Relaxed crystal structures

Co2P (Fm-3m), relaxed in PBE:
{"group": "Fm-3m", "cell": {"a": 5.156}, "sites": [["Co", "8c", 0.25, 0.25, 0.25], ["P", "4a", 0, 0, 0]]}

CeCo5P3 (P4/mmm), relaxed in r2SCAN:
{"group": "P4/mmm", "cell": {"a": 3.868, "c": 7.807}, "sites": [["Ce", "1a", 0, 0, 0], ["Co", "4i", 0, 0.5, 0.3263], ["Co", "1d", 0.5, 0.5, 0.5], ["P", "1b", 0, 0, 0.5], ["P", "2h", 0.5, 0.5, 0.1818]]}

CeCo4P2 (Cmmm), relaxed in r2SCAN:
{"group": "Cmmm", "cell": {"a": 3.861, "b": 12.821, "c": 3.885}, "sites": [["Ce", "2a", 0, 0, 0], ["Co", "4j", 0, 0.189, 0.5], ["Co", "4i", 0, 0.3077, 0], ["P", "4j", 0, 0.3953, 0.5]]}

Ce3Co8P6 (Cmmm), relaxed in r2SCAN:
{"group": "Cmmm", "cell": {"a": 3.891, "b": 31.449, "c": 3.903}, "sites": [["Ce", "2a", 0, 0, 0], ["Ce", "4j", 0, 0.3484, 0.5], ["Co", "4j", 0, 0.0756, 0.5], ["Co", "4i", 0, 0.4244, 0], ["Co", "4i", 0, 0.2749, 0], ["Co", "4j", 0, 0.2264, 0.5], ["P", "4j", 0, 0.4593, 0.5], ["P", "4i", 0, 0.1113, 0], ["P", "4i", 0, 0.1901, 0]]}

CeCo2P2 (P4/nmm), relaxed in r2SCAN:
{"group": "P4/nmm", "origin": 2, "cell": {"a": 3.984, "c": 8.948}, "sites": [["Ce", "2c", 0.25, 0.25, 0.2497], ["Co", "2a", 0.75, 0.25, 0], ["Co", "2c", 0.25, 0.25, 0.6107], ["P", "2b", 0.75, 0.25, 0.5], ["P", "2c", 0.25, 0.25, 0.8686]]}

Ce3Co8P6 (Amm2), relaxed in r2SCAN:
{"group": "Amm2", "cell": {"a": 3.951, "b": 3.942, "c": 30.399}, "sites": [["Ce", "2a", 0, 0, 0], ["Ce", "2a", 0, 0, 0.6998], ["Ce", "2b", 0.5, 0, 0.3479], ["Co", "2b", 0.5, 0, 0.0758], ["Co", "2a", 0, 0, 0.577], ["Co", "2a", 0, 0, 0.1244], ["Co", "2b", 0.5, 0, 0.626], ["Co", "2b", 0.5, 0, 0.241], ["Co", "2a", 0, 0, 0.8075], ["Co", "2a", 0, 0, 0.4229], ["Co", "2b", 0.5, 0, 0.9229], ["P", "2b", 0.5, 0, 0.5406], ["P", "2b", 0.5, 0, 0.1653], ["P", "2a", 0, 0, 0.2741], ["P", "2b", 0.5, 0, 0.7741], ["P", "2a", 0, 0, 0.8834], ["P", "2b", 0.5, 0, 0.4579]]}

Ce2Co5P3 (P4mm), relaxed in r2SCAN:
{"group": "P4mm", "cell": {"a": 3.894, "c": 9.532}, "sites": [["Ce", "1a", 0, 0, 0], ["Ce", "1b", 0.5, 0.5, 0.4952], ["Co", "2c", 0.5, 0, 0.2432], ["Co", "1a", 0, 0, 0.3877], ["Co", "2c", 0.5, 0, 0.7504], ["P", "1b", 0.5, 0.5, 0.1349], ["P", "1a", 0, 0, 0.6273], ["P", "1b", 0.5, 0.5, 0.8637]]}

Ce2Co5P3 (P-4m2), relaxed in r2SCAN:
{"group": "P-4m2", "cell": {"a": 3.925, "c": 9.26}, "sites": [["Ce", "2g", 0, 0.5, 0.245], ["Co", "1a", 0, 0, 0], ["Co", "1b", 0.5, 0.5, 0], ["Co", "1c", 0.5, 0.5, 0.5], ["Co", "2g", 0, 0.5, 0.6236], ["P", "1d", 0, 0, 0.5], ["P", "2g", 0, 0.5, 0.8719]]}

Ce3Co7P5 (I-4m2), relaxed in r2SCAN:
{"group": "I-4m2", "cell": {"a": 3.917, "c": 28.053}, "sites": [["Ce", "2a", 0, 0, 0], ["Ce", "4e", 0, 0, 0.3339], ["Co", "4f", 0, 0.5, 0.0838], ["Co", "4f", 0, 0.5, 0.9165], ["Co", "4e", 0, 0, 0.2086], ["Co", "2c", 0, 0.5, 0.25], ["P", "2d", 0, 0.5, 0.75], ["P", "4e", 0, 0, 0.4547], ["P", "4e", 0, 0, 0.1269]]}

Ce3Co7P5 (I-4m2), relaxed in PBE:
{"group": "I-4m2", "cell": {"a": 3.911, "c": 28.27}, "sites": [["Ce", "2a", 0, 0, 0], ["Ce", "4e", 0, 0, 0.3331], ["Co", "4f", 0, 0.5, 0.0841], ["Co", "4f", 0, 0.5, 0.9163], ["Co", "4e", 0, 0, 0.2083], ["Co", "2c", 0, 0.5, 0.25], ["P", "2d", 0, 0.5, 0.75], ["P", "4e", 0, 0, 0.4554], ["P", "4e", 0, 0, 0.1273]]}

CeCo3P2 (Pmm2), relaxed in r2SCAN:
{"group": "Pmm2", "cell": {"a": 3.857, "b": 3.862, "c": 16.69}, "sites": [["Ce", "1a", 0, 0, 0], ["Ce", "1d", 0.5, 0.5, 0.2824], ["Ce", "1a", 0, 0, 0.5673], ["Co", "1b", 0, 0.5, 0.1424], ["Co", "1c", 0.5, 0, 0.1418], ["Co", "1a", 0, 0, 0.3536], ["Co", "1b", 0, 0.5, 0.4253], ["Co", "1d", 0.5, 0.5, 0.4983], ["Co", "1b", 0, 0.5, 0.7057], ["Co", "1c", 0.5, 0, 0.7063], ["Co", "1b", 0, 0.5, 0.8566], ["Co", "1c", 0.5, 0, 0.8569], ["P", "1d", 0.5, 0.5, 0.0767], ["P", "1a", 0, 0, 0.2153], ["P", "1c", 0.5, 0, 0.4255], ["P", "1d", 0.5, 0.5, 0.6367], ["P", "1a", 0, 0, 0.7808], ["P", "1d", 0.5, 0.5, 0.9204]]}
